Relaxed structures: Pm-3m SrTl(110) on Pm-3m SrTiO3(110)

1 cell of SrTl(110) on 1 of SrTiO3(110), with [001] along [001]; the film is strained by −3.2% and −3.2% in the plane and +1.8% along its normal. The learned potential PET-MAD placed the film on the substrate, for up to three pairs of terminations. DFT then relaxed up to 6 Å on each side of the interface, with the rest of the substrate held and the rest of the film rigid, and the same atoms of each slab alone.

The interface (21 O, 12 Sr, 7 Ti and 5 Tl atoms), relaxed in r2SCAN+rVV10:
45
Lattice="3.902 0 0 0 5.5182 0 0 0 46.08" pbc="T T F"
O 1.954 4.438 6.84
O 0.002 2.602 7.746
Sr 0.001 0.075 7.922
Ti 1.952 3.034 7.869
O 1.952 1.203 9.159
O 1.95 3.964 9.419
Ti 1.953 0.065 10.646
Sr 0.001 2.793 10.692
O 0 5.502 10.654
O 1.951 1.38 12.039
O 1.951 4.139 12.039
Sr 0 0 13.418
O 0 2.759 13.418
Ti 1.951 2.759 13.418
O 1.951 1.38 14.798
O 1.951 4.139 14.798
O 0 0 16.178
Ti 1.951 0 16.178
Sr 0 2.759 16.178
O 1.951 1.38 17.557
O 1.951 4.139 17.557
Sr 0 0 18.937
O 0 2.759 18.937
Ti 1.951 2.759 18.937
O 1.951 4.175 20.309
O 1.951 1.425 20.421
Sr 0 2.763 21.627
Ti 1.95 0.007 21.689
O 0 5.492 21.754
O 1.951 3.939 23.003
O 1.951 1.146 23.305
Ti 1.952 2.795 24.413
Sr 0 5.507 24.404
O 0 2.57 24.594
O 1.951 4.048 25.771
Sr 0.001 3.349 27.159
Tl 1.952 0.674 27.656
Tl 1.952 3.538 30.114
Sr 0.001 0.775 30.404
Tl 1.952 0.726 33.275
Sr 0.001 3.485 33.275
Sr 0.001 0.722 36.095
Tl 1.957 3.481 36.421
Tl 1.952 0.757 38.906
Sr 0.003 3.511 39.287

The strained slab of Pm-3m SrTl(110) alone (5 Sr and 5 Tl atoms), relaxed in r2SCAN+rVV10:
10
Lattice="3.902 0 0 0 5.5182 0 0 0 25.6" pbc="T T F"
Sr 0.003 3.546 6.839
Tl 1.953 0.787 7.115
Tl 1.954 3.538 9.684
Sr 0.002 0.779 9.932
Tl 1.952 0.777 12.78
Sr 0.001 3.536 12.78
Sr 0.002 0.773 15.599
Tl 1.958 3.532 15.926
Tl 1.953 0.808 18.41
Sr 0.003 3.562 18.792
